Relaxed structures: SrFeRhAs2

The Fe and Rh atoms of SrFeRhAs2 were arranged in different patterns on the sites that they share. All patterns used one cell of 15 atoms with 6 of these sites, and the atoms and the lattice relaxed.

SrFeRhAs2 (F222), I-4m2 order, relaxed in r2SCAN:
{"group": "F222", "cell": {"a": 5.646, "b": 5.647, "c": 11.989}, "sites": [["As", "8g", 0, 0, 0.3573], ["Fe", "4d", 0.25, 0.25, 0.75], ["Rh", "4c", 0.25, 0.25, 0.25], ["Sr", "4a", 0, 0, 0]]}

SrFeRhAs2 (started in F222), I-4m2 order, relaxed in PBEsol (doubtful: it relaxed to a cell whose proportions differ from the given one's by over 8%):
{"group": "I-4m2", "cell": {"a": 3.971, "c": 11.724}, "sites": [["As", "4e", 0, 0, 0.3601], ["Fe", "2c", 0, 0.5, 0.25], ["Rh", "2d", 0, 0.5, 0.75], ["Sr", "2a", 0, 0, 0]]}

SrFeRhAs2 (F222), F222 order, relaxed in PBEsol (doubtful: it relaxed to a cell whose proportions differ from the given one's by over 8%):
{"group": "F222", "cell": {"a": 5.623, "b": 11.68, "c": 16.842}, "sites": [["As", "8f", 0, 0.1398, 0], ["As", "16k", 0.0238, 0.1413, 0.6664], ["Fe", "4d", 0.25, 0.25, 0.75], ["Fe", "8h", 0.25, 0.25, 0.5817], ["Rh", "4c", 0.25, 0.25, 0.25], ["Rh", "8h", 0.25, 0.25, 0.0843], ["Sr", "4b", 0, 0, 0.5], ["Sr", "8g", 0, 0, 0.1673]]}

SrFeRhAs2 (C2), relaxed in PBEsol (doubtful: it relaxed to a cell whose proportions differ from the given one's by over 8%):
{"group": "C2", "cell": {"a": 5.614, "b": 16.851, "c": 6.474, "beta": 115.52}, "sites": [["As", "4c", 0.1266, 0.8289, 0.2775], ["As", "4c", 0.1421, 0.5085, 0.2819], ["As", "4c", 0.1546, 0.1626, 0.2852], ["Fe", "2b", 0, 0.085, 0.5], ["Fe", "2b", 0, 0.5835, 0.5], ["Fe", "2b", 0, 0.7479, 0.5], ["Rh", "2b", 0, 0.2483, 0.5], ["Rh", "2b", 0, 0.4172, 0.5], ["Rh", "2b", 0, 0.9184, 0.5], ["Sr", "2a", 0, 0.0003, 0], ["Sr", "2a", 0, 0.3328, 0], ["Sr", "2a", 0, 0.6668, 0]]}
